Relaxed point defects in Ca2Te3O8 (C2/c)

Each is one defect in a periodic cell, named by the atoms that it adds and removes. Nearby atoms may have rearranged, and its site needn't be the most stable one. Unless it was free, the lattice is the bulk crystal's, which may come from another functional.

One interstitial Te atom (Ca12O48Te19, charge +3, atomic moments summing to 0.6 μB), loosely relaxed in r2SCAN:
79
Lattice="6.7583 -8.6614 0.109 6.7583 8.6614 0.109 -1.5407 0 12.339" pbc="T T T"
O 9.913 -2.874 0.39
O 3.159 -0.027 0.389
O 10.11 2.999 0.456
Te 8.113 -2.184 0.696
Te 1.617 0.873 0.944
Te 8.465 3.91 0.85
Te 11.201 -1.704 1.482
O 7.945 -3.682 1.803
O 5.622 -2.48 1.778
O 5.559 3.47 1.846
Ca 3.376 -1.832 1.91
O 8.022 2.328 1.903
Ca 3.313 3.83 1.896
Ca 10.106 1.259 1.983
O 9.378 -1.067 2.115
O 1.193 -0.613 2.104
O 12.127 0.01 2.292
O 2.247 1.915 2.327
O 9.051 4.838 2.351
Te 6.271 2.307 3.112
Te 6.2 -3.609 3.164
Te 6.364 7.919 3.683
O 3.589 -0.761 3.962
O 3.412 4.995 3.951
O 10.222 1.98 4.077
O 4.464 -3.302 4.201
O 4.454 2.51 4.243
O 7.052 -2.407 4.266
O 7.01 3.438 4.374
O 0.258 0.698 4.49
Ca 2.488 1.214 4.48
Ca 9.177 4.029 4.5
Ca 9.165 -1.683 4.579
O 11.338 -0.547 4.753
Te 4.187 -1.756 5.397
Te 4.097 4.028 5.384
Te 10.806 1.148 5.655
O 2.612 -2.719 5.915
O 9.221 0.182 6.046
O 2.539 3.101 5.96
O 2.825 -0.159 6.505
O 9.361 2.79 6.648
O 9.324 -2.886 6.722
Te 1.233 -1.124 6.931
Te 7.714 1.917 7.136
Te 7.822 -3.9 7.276
O 11.621 -0.145 7.803
O 0.767 0.535 7.901
Ca 2.806 -4.048 8.071
Ca 2.867 1.75 8.063
Ca 9.501 -1.017 8.174
O 5.04 2.342 8.197
O 7.443 3.482 8.249
O 5.039 -3.519 8.435
O 1.801 -1.99 8.46
O 8.467 -4.986 8.628
O 7.523 -2.487 8.643
O 8.254 0.875 8.578
Te 5.771 -7.776 8.924
Te 5.699 3.568 9.426
Te 5.615 -2.201 9.574
O -0.529 -0.484 10.058
O 2.806 -4.898 10.175
O 10.19 -1.991 10.231
O 2.794 0.88 10.192
O 10.712 0.746 10.281
Ca 8.722 -3.865 10.606
Ca 1.746 -1.113 10.581
O 3.884 3.415 10.57
O 3.87 -2.365 10.693
Ca 8.582 1.739 10.683
O 6.45 2.488 10.737
O 6.428 -3.128 11.091
Te 11.054 -0.794 11.344
Te 3.353 1.909 11.642
Te 3.3 -3.969 11.7
O 1.71 -3.008 12.052
O 1.757 2.814 12.054
O 9.304 -0.237 12.365

O in place of one Ca atom (Ca11O49Te18, charge +2), loosely relaxed in r2SCAN:
78
Lattice="6.7583 -8.6614 0.109 6.7583 8.6614 0.109 -1.5407 0 12.339" pbc="T T T"
O 3.385 0.101 0.336
Te 1.729 0.958 0.432
O 10.178 2.919 0.488
O 10.02 -2.963 0.616
Te 8.647 -1.725 0.841
Te 8.57 3.844 0.869
O 1.204 -0.557 1.517
Ca 3.322 -1.734 1.845
O 12.164 0.142 1.835
O 5.586 3.301 1.851
Ca 10.155 1.157 2.038
O 8.106 2.324 1.972
Ca 3.408 3.87 2.009
O 7.71 -3.354 2.145
O 5.654 -1.401 2.109
O 1.854 2.039 2.214
O 9.081 4.884 2.324
O 9.123 -0.92 2.436
Te 6.44 8.028 3.039
Te 6.316 2.178 3.151
Te 6.393 -2.606 3.254
O 1.855 1.219 3.39
O 0.493 1 3.792
O 4.981 -3.535 3.939
O 2.908 -1.23 4.012
O 3.656 4.939 4.002
O 10.337 2.034 4.122
O 4.522 2.365 4.196
O 7.086 3.305 4.419
Ca 9.218 4.031 4.426
Ca 9.585 -1.683 4.614
O 11.748 -0.293 4.558
O 7.279 -1.931 4.691
Te 4.254 3.832 5.391
Te 3.689 -1.603 5.607
Te 11.018 1.245 5.645
O 2.583 -3.038 6.016
O 2.616 3.114 5.999
O 9.633 0.075 6.118
O 9.555 -2.939 6.696
O 9.525 2.696 6.669
O 2.54 -0.42 6.765
Te 8.017 -3.991 7.047
Te 0.747 -1.108 7.22
Te 7.905 1.795 7.173
O 4.89 -3.225 7.958
Ca 2.766 1.708 7.968
Ca 2.774 -4.048 8.114
O 7.509 -2.449 8.238
Ca 9.555 -1.207 8.23
O 4.941 2.285 8.166
O 7.483 3.327 8.243
O 0.637 0.486 8.27
O 11.848 -0.744 8.52
O 8.443 -4.984 8.563
O 1.308 -2.212 8.568
O 8.551 0.831 8.624
Te 5.758 -2.23 9.254
Te 5.64 3.466 9.403
Te 5.603 -8.029 9.54
O 3.01 -4.979 10.213
O 2.854 0.911 10.164
O 3.859 -2.364 10.406
O 9.6 -2.116 10.366
O 6.309 -3.432 10.575
Ca 1.888 -1.143 10.561
O 3.876 3.416 10.624
Ca 8.47 -4.113 10.674
Ca 8.577 1.758 10.74
O 6.393 2.35 10.679
O -0.264 -0.285 10.809
O 10.632 0.4 10.845
Te 3.548 -3.843 11.581
Te 3.444 1.845 11.662
Te 10.185 -1.195 11.853
O 1.925 -2.991 12.074
O 1.782 2.7 12.141
O 8.482 -0.333 12.243

O in place of one Ca atom (Ca11O49Te18, charge -2), loosely relaxed in r2SCAN:
78
Lattice="6.7583 -8.6614 0.109 6.7583 8.6614 0.109 -1.5407 0 12.339" pbc="T T T"
O 3.435 0.091 0.24
Te 1.693 0.823 0.296
O 10.178 -2.795 0.512
O 10.22 2.989 0.505
Te 8.541 -1.93 0.939
Te 8.596 3.885 0.896
O 1.175 -0.623 1.36
O 5.584 3.342 1.761
O 8.058 -3.472 1.946
Ca 3.314 -1.712 1.853
O 1.885 2.01 1.934
O 8.115 2.329 1.943
Ca 3.346 3.893 1.908
O 5.499 -2.398 2.015
Ca 10.225 1.103 2.038
O 12.504 0.869 2.065
O 9.085 -0.9 2.388
O 9.14 4.868 2.378
Te 6.294 2.247 3.093
O 1.647 1.336 3.209
Te 6.247 -3.555 3.265
Te -0.037 0.207 3.275
O 3.468 4.955 3.946
O 3.281 -1.062 4.004
O 10.249 2.015 4.141
O 4.477 2.45 4.096
O 7.027 3.417 4.325
O 7.082 -2.402 4.446
O 4.57 -3.481 4.468
O 11.279 -0.515 4.543
Ca 9.221 4.008 4.54
Ca 9.243 -1.668 4.569
O 6.186 -7.168 4.702
Te 4.164 3.901 5.31
Te 4.082 -1.82 5.458
Te 11.045 1.073 5.542
O 2.553 -2.836 6.028
O 2.588 3.108 5.981
O 9.171 0.192 6.106
O 9.481 -2.956 6.658
O 9.351 2.848 6.654
O 2.867 -0.357 6.844
Te 1.169 -1.152 7.034
Te 7.957 -4.009 7.061
Te 7.958 1.664 7.099
Ca 2.819 1.725 7.948
Ca 2.747 -4.102 8.091
O 4.909 -3.381 8.116
O 7.481 -2.454 8.222
Ca 9.557 -1.185 8.158
O 0.741 0.406 8.155
O 4.959 2.368 8.171
O 11.798 -0.75 8.362
O 7.513 3.236 8.377
O 1.481 -2.218 8.523
O 8.47 -4.962 8.577
O 8.581 0.806 8.639
Te 5.749 -2.284 9.344
Te 5.715 -8.106 9.356
Te 5.787 3.491 9.385
O 2.935 0.946 10.128
O 3.023 -4.913 10.233
O 9.617 -1.997 10.32
Ca 1.976 -1.119 10.493
O 6.413 -3.45 10.63
O 3.965 -2.342 10.597
O -0.214 -0.441 10.622
O 3.937 3.48 10.621
Ca 8.601 -4.027 10.681
O 10.761 0.475 10.726
Ca 8.622 1.792 10.699
O 6.406 2.356 10.738
Te 3.48 1.919 11.63
Te 3.496 -3.868 11.699
Te 10.192 -1.049 11.807
O 1.859 -2.979 12.036
O 1.838 2.779 12.066
O 8.645 -0.059 12.212

O in place of one Ca atom (Ca11O49Te18, charge +1, atomic moments summing to 0.8 μB), loosely relaxed in r2SCAN:
78
Lattice="6.7583 -8.6614 0.109 6.7583 8.6614 0.109 -1.5407 0 12.339" pbc="T T T"
O 3.41 0.076 0.374
Te 1.744 0.915 0.451
O 10.241 2.97 0.491
O 10.105 -2.83 0.567
Te 8.641 3.921 0.839
Te 8.504 -1.896 1.006
O 1.233 -0.574 1.576
O 5.597 3.343 1.746
Ca 3.429 -1.751 1.899
O 12.195 0.2 1.857
O 8.117 2.374 1.904
O 5.732 -2.073 2.035
Ca 10.118 1.117 1.98
Ca 3.412 3.917 1.99
O 8.061 -3.45 2.108
O 1.936 2.022 2.267
O 9.152 4.896 2.338
O 9.085 -0.905 2.463
Te 6.338 2.231 3.047
Te 6.437 8.053 3.053
Te 6.3 -3.288 3.313
O 1.807 1.309 3.507
O 0.402 1.073 3.78
O 2.952 -1.087 4.031
O 3.713 4.974 4.002
O 10.348 2.077 4.083
O 4.518 2.389 4.093
O 4.501 -3.154 4.248
O 7.056 3.37 4.327
O 11.685 -0.303 4.54
Ca 9.205 4.076 4.472
O 7.202 -2.359 4.616
Ca 9.427 -1.742 4.599
Te 4.281 3.811 5.35
Te 3.815 -1.658 5.566
Te 10.972 1.214 5.597
O 2.502 -2.918 6.033
O 2.643 3.105 5.969
O 9.532 0.096 6.054
O 9.479 2.737 6.637
O 9.538 -2.931 6.692
O 2.597 -0.377 6.796
Te 8.02 -3.998 7.058
Te 0.852 -1.076 7.209
Te 7.882 1.824 7.159
O 4.856 -3.197 7.934
Ca 2.789 1.704 7.98
Ca 2.74 -4.01 8.104
O 7.485 -2.453 8.205
Ca 9.557 -1.186 8.227
O 4.965 2.29 8.191
O 7.465 3.367 8.224
O 0.655 0.491 8.312
O 8.518 -4.96 8.572
O 1.327 -2.186 8.603
O 11.838 -0.735 8.557
O 8.537 0.858 8.599
Te 5.745 -2.261 9.266
Te 5.657 3.51 9.393
Te 5.593 -8.018 9.567
O 3.009 -4.967 10.191
O 2.912 0.929 10.19
O 9.478 -2.063 10.339
O 3.879 -2.365 10.441
O 6.276 -3.551 10.504
Ca 1.923 -1.111 10.57
O 3.894 3.464 10.639
Ca 8.472 -4.098 10.684
Ca 8.602 1.741 10.743
O 6.433 2.432 10.686
O 10.657 0.398 10.811
O -0.216 -0.212 10.881
Te 3.544 -3.871 11.591
Te 3.483 1.898 11.675
Te 10.056 -1.182 11.865
O 1.917 -3 12.069
O 1.806 2.713 12.149
O 8.5 -0.169 12.219

O in place of one Ca atom (Ca11O49Te18, charge -1, atomic moments summing to 0.9 μB), loosely relaxed in r2SCAN:
78
Lattice="6.7583 -8.6614 0.109 6.7583 8.6614 0.109 -1.5407 0 12.339" pbc="T T T"
O 3.424 0.09 0.216
Te 1.641 0.693 0.27
O 10.174 -2.769 0.502
O 10.224 2.999 0.491
Te 8.603 3.897 0.883
Te 8.512 -1.944 0.953
O 1.18 -0.749 1.316
Ca 3.347 -1.725 1.839
O 5.618 3.379 1.812
O 8.119 2.347 1.934
Ca 3.411 3.946 1.896
O 8.085 -3.497 1.972
O 5.571 -2.306 2.039
Ca 10.151 1.114 2.002
O 12.384 0.662 2.086
O 2.184 1.843 2.125
O 9.07 -0.907 2.395
O 9.156 4.871 2.365
Te 6.309 2.232 3.105
O 1.641 1.41 3.249
Te 6.223 -3.526 3.285
Te -0.314 -0.045 3.362
O 3.571 4.961 3.949
O 3.144 -0.985 3.976
O 10.296 2.03 4.13
O 4.509 2.42 4.141
O 4.517 -3.37 4.419
O 7.066 3.358 4.37
O 7.116 -2.44 4.49
Ca 9.269 -1.721 4.548
O 11.361 -0.493 4.512
Ca 9.227 4.044 4.514
O 6.301 -7.275 4.673
Te 4.197 3.889 5.336
Te 3.984 -1.716 5.425
Te 10.985 1.124 5.593
O 2.492 -2.787 6.01
O 2.589 3.119 5.963
O 9.314 0.15 6.055
O 9.415 2.815 6.635
O 9.505 -2.96 6.653
O 2.797 -0.347 6.833
Te 7.97 -4.008 7.044
Te 1.102 -1.153 7.062
Te 7.926 1.756 7.123
Ca 2.799 1.731 7.952
Ca 2.774 -4.067 8.071
O 4.922 -3.357 8.066
O 4.95 2.365 8.15
O 7.494 -2.444 8.201
Ca 9.548 -1.183 8.166
O 0.724 0.394 8.228
O 7.484 3.307 8.263
O 11.791 -0.737 8.436
O 1.431 -2.235 8.528
O 8.487 -4.953 8.566
O 8.587 0.849 8.608
Te 5.768 -2.273 9.304
Te 5.682 -8.068 9.409
Te 5.734 3.514 9.369
O 2.934 0.962 10.132
O 3.015 -4.92 10.2
O 9.587 -1.987 10.321
O 3.96 -2.347 10.54
Ca 2.002 -1.111 10.466
O 6.405 -3.452 10.595
O 3.951 3.485 10.613
Ca 8.586 -4.03 10.67
O -0.196 -0.367 10.724
Ca 8.638 1.782 10.715
O 6.44 2.385 10.668
O 10.766 0.472 10.779
Te 3.469 1.927 11.639
Te 3.505 -3.861 11.651
Te 10.139 -1.076 11.839
O 1.878 -2.969 12.02
O 1.852 2.802 12.09
O 8.601 -0.064 12.204

O in place of one Te atom (Ca12O49Te17, charge +2), loosely relaxed in r2SCAN:
78
Lattice="6.7583 -8.6614 0.109 6.7583 8.6614 0.109 -1.5407 0 12.339" pbc="T T T"
O 10.007 2.977 0.406
O 10.235 -2.766 0.452
O 3.354 0.122 0.566
Te 8.696 -1.756 0.821
Te 8.355 3.773 0.912
O 2.472 0.738 1.378
O 5.404 -2.52 1.73
Ca 3.508 4.08 1.807
O 8.081 -3.325 1.865
O 12.406 0.524 1.894
Ca 10.182 1.173 1.93
O 8.001 2.162 1.91
Ca 3.156 -1.947 1.994
O 5.73 3.56 2.085
O 3.044 1.643 2.18
O 9.281 -0.878 2.361
O 9.024 4.675 2.381
O 7.512 7.142 2.927
Te 6.367 -3.485 2.998
Te 6.273 2.194 3.218
Te 6.366 8.491 3.305
O 3.669 -0.89 4.003
O 3.321 4.852 3.968
O 10.406 1.952 4.094
O 4.569 -3.475 4.235
O 6.953 -2.214 4.219
O 0.467 1.085 4.193
O 4.562 2.478 4.377
Ca 9.181 -1.748 4.456
O 11.671 -0.57 4.533
Ca 9.263 3.973 4.503
Ca 2.7 1.106 4.593
O 7.224 3.057 4.554
Te 4.292 -1.961 5.389
Te 4.027 4.023 5.477
Te 10.861 1.183 5.724
O 2.681 -2.82 5.927
O 9.433 0 5.957
O 2.549 2.98 5.992
O 9.308 -3.013 6.647
O 2.739 -0.089 6.629
O 9.497 2.588 6.6
Te 1.166 -1.043 7.046
Te 7.734 1.794 7.023
Te 7.664 -3.855 7.164
O 4.956 2.398 7.897
Ca 2.782 -4.069 8.031
O 7.448 3.43 7.98
Ca 9.466 -1.113 8.137
O 11.53 -0.146 8.068
Ca 2.706 1.834 8.137
O 0.702 0.439 8.213
O 4.977 -3.541 8.304
O 7.359 -2.302 8.266
O 1.73 -2.075 8.475
O 8.288 0.851 8.514
O 8.206 -4.901 8.588
Te 5.643 3.606 9.135
Te 5.62 -7.951 9.373
Te 5.532 -2.195 9.459
O 2.663 -4.815 10.173
O 9.754 -1.976 10.243
O 3.812 3.416 10.188
O 2.837 0.861 10.304
O -0.622 -0.683 10.376
O 6.315 2.502 10.463
O 3.794 -2.334 10.614
Ca 1.623 -1.093 10.555
O 10.581 0.642 10.615
Ca 8.466 1.774 10.64
Ca 8.548 -3.908 10.658
O 6.418 -3.095 10.82
Te 3.578 2.043 11.531
Te 3.222 -3.868 11.679
Te 10.297 -0.944 11.688
O 1.656 -2.895 12.089
O 8.609 -0.123 12.144
O 2.05 2.945 12.091

O in place of one Te atom (Ca12O49Te17, charge -2), loosely relaxed in r2SCAN:
78
Lattice="6.7583 -8.6614 0.109 6.7583 8.6614 0.109 -1.5407 0 12.339" pbc="T T T"
O 4.015 -0.009 0.227
O 10.201 -2.811 0.464
O 10.185 3.007 0.501
Te 8.609 -1.888 0.882
Te 8.611 3.984 0.937
O 1.569 1.082 1.586
Ca 3.516 -1.547 1.791
Ca 3.37 3.838 1.774
O 5.591 -2.488 1.914
O 8.138 -3.437 1.951
Ca 10.225 1.102 1.973
O 5.607 3.367 1.98
O 8.198 2.461 2.094
O 12.324 0.352 2.162
O 1.546 -0.205 2.313
O 9.144 -0.899 2.366
O 9.188 5.015 2.379
O 2.167 2.049 2.451
Te 6.402 -3.607 3.142
Te 6.398 2.257 3.216
Te 6.399 8.065 3.393
O 3.538 4.803 3.937
O 3.726 -0.937 4.019
O 10.336 1.935 4.095
O 4.677 -3.543 4.412
O 7.121 -2.424 4.384
Ca 2.513 1.03 4.439
O 4.614 2.291 4.394
Ca 9.314 -1.807 4.484
O 7.087 3.432 4.482
Ca 9.303 3.969 4.462
O 11.379 -0.6 4.606
O 0.245 0.587 4.601
Te 4.165 3.871 5.418
Te 4.264 -1.972 5.457
Te 10.867 1.01 5.631
O 2.632 -2.83 5.884
O 2.579 2.974 5.924
O 9.278 0.045 5.984
O 9.386 -2.992 6.639
O 2.69 -0.094 6.577
O 9.409 2.716 6.609
Te 7.766 -3.894 7.041
Te 1.099 -1.006 7.009
Te 7.698 1.964 7.093
Ca 2.71 -4.024 8.024
O 5.053 2.331 7.993
O 4.903 -3.454 8.114
O 7.323 -2.319 8.097
Ca 9.36 -1.064 8.115
O 11.496 -0.295 8.098
O 0.592 0.53 8.059
Ca 2.775 1.848 8.123
O 7.432 3.536 8.103
O 8.247 -4.892 8.517
O 1.705 -1.996 8.458
O 8.238 0.915 8.545
Te 5.599 -8.026 9.346
Te 5.607 -2.252 9.341
Te 5.459 3.605 9.333
O 2.685 0.808 10.093
O 2.878 -4.926 10.16
O 9.576 -2.005 10.233
O 3.752 3.324 10.155
O -0.575 -0.734 10.329
O 3.832 -2.388 10.524
O 6.414 -3.326 10.613
Ca 1.673 -1.141 10.611
O 10.546 0.555 10.613
O 6.384 2.638 10.629
Ca 8.599 -4.107 10.675
Ca 8.46 1.805 10.661
Te 3.411 -3.917 11.626
Te 10.169 -1.007 11.683
Te 3.266 1.513 11.733
O 1.777 -3.036 12.052
O 1.899 2.763 12.057
O 8.552 -0.113 12.159

O in place of one Te atom (Ca12O49Te17, charge -4), loosely relaxed in r2SCAN:
78
Lattice="6.7583 -8.6614 0.109 6.7583 8.6614 0.109 -1.5407 0 12.339" pbc="T T T"
O 3.461 0.087 0.368
O 10.193 -2.723 0.51
O 10.142 2.972 0.491
O 5.792 -2.328 0.813
Te 1.843 0.901 0.905
Te 8.634 4.007 0.923
Te 8.499 -1.914 1.05
O 5.288 -3.477 1.634
Ca 3.77 -1.877 1.88
O 1.477 -0.675 1.943
Ca 3.368 4.009 1.921
Ca 10.213 1.146 1.969
O 8.103 2.43 1.974
O 5.581 3.428 2
O 12.449 0.453 2.071
O 8.298 -3.272 2.303
O 2.501 1.872 2.349
O 9.011 -0.714 2.424
O 9.142 4.944 2.441
Te 6.417 2.272 3.191
Te 6.377 7.909 3.197
O 4.266 -0.898 3.943
O 3.584 4.853 4.049
O 10.267 1.976 4.107
O 0.476 0.312 4.327
Ca 8.94 -1.935 4.391
O 11.363 -0.587 4.433
O 4.668 2.327 4.446
Ca 2.744 0.864 4.453
O 7.168 3.382 4.471
Ca 9.34 4.159 4.631
O 4.637 -3.608 4.8
O 6.827 -1.882 5.187
Te 4.957 -1.902 5.411
Te 10.904 0.957 5.519
Te 4.114 3.851 5.515
O 2.558 2.861 5.882
O 2.087 -2.79 6.023
O 9.317 0.044 5.977
O 9.342 -3.047 6.644
O 2.569 -0.127 6.554
O 9.416 2.755 6.695
Te 1.139 -1.335 6.837
Te 7.795 1.868 7.068
Te 7.688 -3.831 7.166
Ca 2.532 1.717 8.006
Ca 2.748 -3.989 8.065
Ca 9.453 -1.096 8.124
O 4.746 2.421 8.118
O 7.307 3.409 8.134
O 5.003 -3.444 8.15
O 11.576 -0.41 8.205
O 0.617 0.475 8.238
O 7.417 -2.305 8.28
O 1.591 -2.076 8.501
O 8.317 0.874 8.549
O 8.304 -4.877 8.593
Te 5.716 -7.994 9.324
Te 5.569 3.541 9.342
Te 5.541 -2.172 9.401
O 2.76 -4.832 10.166
O 2.835 0.94 10.187
O 9.596 -1.957 10.264
O 3.782 -2.313 10.374
Ca 1.725 -1.105 10.53
O -0.476 -0.497 10.578
O 6.303 2.369 10.572
O 3.831 3.496 10.596
Ca 8.5 -3.907 10.714
O 6.349 -3.219 10.697
O 10.561 0.586 10.657
Ca 8.549 1.848 10.676
Te 3.485 -3.847 11.682
Te 10.14 -0.936 11.733
Te 3.375 1.932 11.655
O 1.781 -3.013 12.033
O 1.769 2.835 12.084
O 8.56 -0.012 12.196

O in place of one Te atom (Ca12O49Te17, charge +1, atomic moments summing to 0.9 μB), loosely relaxed in r2SCAN:
78
Lattice="6.7583 -8.6614 0.109 6.7583 8.6614 0.109 -1.5407 0 12.339" pbc="T T T"
O 10.027 2.972 0.402
O 10.214 -2.758 0.452
O 3.343 0.108 0.594
Te 8.656 -1.783 0.862
Te 8.398 3.794 0.917
O 2.433 0.762 1.371
O 5.448 -2.523 1.823
Ca 3.491 4.042 1.799
O 8.117 -3.338 1.931
O 12.417 0.541 1.911
Ca 10.182 1.166 1.924
O 8.028 2.195 1.927
Ca 3.239 -1.921 1.983
O 5.714 3.545 2.086
O 3.006 1.644 2.221
O 9.273 -0.873 2.373
O 9.075 4.703 2.38
O 7.497 7.118 2.933
Te 6.379 -3.531 3.065
Te 6.291 2.192 3.217
Te 6.369 8.48 3.312
O 3.67 -0.914 4.025
O 3.381 4.838 3.967
O 10.401 1.956 4.09
O 0.475 1.052 4.225
O 4.585 -3.505 4.319
O 6.989 -2.273 4.3
O 4.6 2.447 4.417
Ca 9.208 -1.773 4.451
O 11.669 -0.573 4.535
O 7.23 3.083 4.549
Ca 9.264 3.99 4.498
Ca 2.72 1.097 4.572
Te 4.281 -1.971 5.428
Te 4.06 4.001 5.482
Te 10.854 1.186 5.719
O 2.65 -2.813 5.942
O 9.427 -0.001 5.943
O 2.56 2.977 5.977
O 9.336 -3.017 6.638
O 2.737 -0.091 6.63
O 9.495 2.588 6.594
Te 1.153 -1.033 7.034
Te 7.725 1.804 7.012
Te 7.68 -3.851 7.132
O 4.946 2.385 7.902
Ca 2.76 -4.047 8.036
O 7.439 3.438 7.962
Ca 9.457 -1.109 8.125
O 11.518 -0.147 8.063
Ca 2.69 1.837 8.117
O 4.946 -3.483 8.239
O 7.363 -2.292 8.214
O 0.673 0.47 8.161
O 1.685 -2.058 8.479
O 8.285 0.863 8.505
O 8.213 -4.889 8.567
Te 5.622 3.597 9.143
Te 5.615 -7.94 9.362
Te 5.531 -2.169 9.423
O 2.693 -4.824 10.163
O 9.724 -1.964 10.234
O 3.802 3.413 10.185
O 2.786 0.874 10.27
O -0.611 -0.673 10.355
O 6.321 2.505 10.462
Ca 8.521 -3.899 10.647
O 3.782 -2.328 10.57
Ca 1.619 -1.094 10.58
O 10.585 0.642 10.607
Ca 8.473 1.785 10.637
O 6.389 -3.136 10.747
Te 3.511 2.036 11.523
Te 3.27 -3.867 11.657
Te 10.27 -0.937 11.685
O 1.695 -2.913 12.09
O 8.612 -0.095 12.144
O 2.001 2.964 12.059

O in place of one Te atom (Ca12O49Te17, charge -1, atomic moments summing to 0.9 μB), loosely relaxed in r2SCAN:
78
Lattice="6.7583 -8.6614 0.109 6.7583 8.6614 0.109 -1.5407 0 12.339" pbc="T T T"
O 3.989 0.022 0.26
O 10.218 -2.799 0.472
O 10.188 3.021 0.5
Te 8.619 -1.882 0.89
Te 8.617 4.019 0.905
O 1.659 1.064 1.533
Ca 3.605 -1.608 1.772
Ca 3.446 3.928 1.757
O 5.648 -2.526 1.886
O 5.645 3.43 1.94
O 8.178 -3.443 1.971
Ca 10.189 1.13 1.969
O 8.201 2.506 2.092
O 1.652 -0.156 2.162
O 12.321 0.436 2.214
O 9.154 -0.894 2.376
O 2.07 2.039 2.388
O 9.167 5.054 2.358
Te 6.434 -3.638 3.136
Te 6.403 2.28 3.163
Te 6.23 8.071 3.477
O 3.522 4.831 3.928
O 3.72 -0.969 4.006
O 10.248 1.93 4.111
O 4.562 2.316 4.278
O 4.669 -3.579 4.355
O 7.103 -2.443 4.392
Ca 9.248 3.991 4.418
Ca 9.278 -1.796 4.503
O 0.314 0.577 4.537
Ca 2.566 0.983 4.501
O 7.045 3.423 4.482
O 11.359 -0.581 4.663
Te 4.288 -2.024 5.428
Te 4.152 3.864 5.384
Te 10.741 1.118 5.716
O 2.655 -2.863 5.879
O 2.59 2.937 5.904
O 9.243 0.021 6.007
O 9.397 -3.023 6.636
O 2.702 -0.1 6.594
O 9.381 2.646 6.607
Te 1.111 -1.01 7.038
Te 7.767 -3.905 7.056
Te 7.601 1.951 7.124
Ca 2.73 -4.037 8.019
O 5.121 2.284 8.031
O 4.92 -3.458 8.112
O 7.341 -2.334 8.11
Ca 9.353 -1.07 8.135
O 11.471 -0.242 8.103
O 0.598 0.522 8.079
Ca 2.801 1.838 8.141
O 7.443 3.554 8.093
O 8.266 -4.912 8.52
O 1.721 -2.011 8.472
O 8.17 0.901 8.558
Te 5.612 -2.256 9.348
Te 5.597 -8.011 9.364
Te 5.464 3.608 9.352
O 2.886 -4.94 10.149
O 2.672 0.801 10.114
O 9.589 -2.011 10.246
O 3.753 3.296 10.151
O -0.587 -0.735 10.337
O 3.839 -2.397 10.523
O 6.419 -3.334 10.62
Ca 1.664 -1.15 10.62
O 10.541 0.562 10.624
Ca 8.599 -4.11 10.67
Ca 8.458 1.8 10.669
O 6.405 2.688 10.663
Te 3.432 -3.938 11.612
Te 10.17 -1.003 11.691
Te 3.277 1.51 11.74
O 1.801 -3.045 12.055
O 1.92 2.769 12.093
O 8.545 -0.12 12.17

O in place of one Te atom (Ca12O49Te17, charge -3, atomic moments summing to 0.8 μB), loosely relaxed in r2SCAN:
78
Lattice="6.7583 -8.6614 0.109 6.7583 8.6614 0.109 -1.5407 0 12.339" pbc="T T T"
O 3.431 0.103 0.328
O 10.122 3.039 0.429
O 10.294 -2.739 0.526
Te 1.837 0.955 0.886
Te 8.612 -1.913 1.044
Te 8.538 3.966 0.951
O 5.648 -2.785 1.462
O 5.934 -1.459 1.479
Ca 3.627 -1.761 1.902
O 1.473 -0.626 1.927
Ca 3.427 4.016 1.938
Ca 10.248 1.156 1.951
O 8.141 2.387 1.986
O 5.65 3.448 2.034
O 12.462 0.496 2.067
O 8.359 -3.265 2.298
O 2.518 1.894 2.339
O 9.114 -0.723 2.41
O 9.17 4.926 2.407
Te 6.389 2.236 3.232
Te 6.361 7.927 3.187
O 4.185 -0.846 3.96
O 10.302 1.961 4.09
O 3.588 4.862 4.073
O 0.455 0.316 4.332
Ca 8.931 -1.929 4.377
O 11.372 -0.598 4.422
O 4.664 2.342 4.448
Ca 2.693 0.905 4.461
O 7.196 3.314 4.501
O 4.623 -3.551 4.626
Ca 9.354 4.106 4.582
O 6.794 -1.798 5.107
Te 4.94 -1.886 5.365
Te 10.901 0.937 5.517
Te 4.108 3.864 5.541
O 2.548 2.871 5.895
O 2.061 -2.843 5.979
O 9.315 0.01 5.953
O 2.572 -0.157 6.539
O 9.315 -3.07 6.661
O 9.407 2.69 6.653
Te 1.167 -1.375 6.842
Te 7.774 1.809 7.018
Te 7.689 -3.899 7.187
Ca 2.716 -4.063 7.956
Ca 2.546 1.662 8.008
Ca 9.447 -1.132 8.111
O 4.735 2.398 8.088
O 7.303 3.347 8.1
O 11.57 -0.421 8.195
O 4.929 -3.541 8.252
O 7.375 -2.38 8.314
O 0.647 0.405 8.33
O 1.676 -2.133 8.489
O 8.281 0.815 8.506
O 8.311 -4.934 8.604
Te 5.704 -8.006 9.321
Te 5.561 3.503 9.32
Te 5.545 -2.286 9.472
O 2.645 -4.889 10.093
O 2.89 0.9 10.184
O 9.599 -1.966 10.261
Ca 1.678 -1.073 10.475
O 3.782 -2.394 10.567
O -0.542 -0.522 10.594
O 10.531 0.6 10.639
Ca 8.461 1.722 10.628
O 6.276 2.325 10.558
O 3.842 3.465 10.586
Ca 8.535 -3.94 10.728
O 6.34 -3.372 10.741
Te 3.264 -3.976 11.593
Te 10.178 -0.94 11.715
Te 3.397 1.898 11.655
O 1.698 -2.994 12.032
O 1.794 2.811 12.09
O 8.57 -0.047 12.195
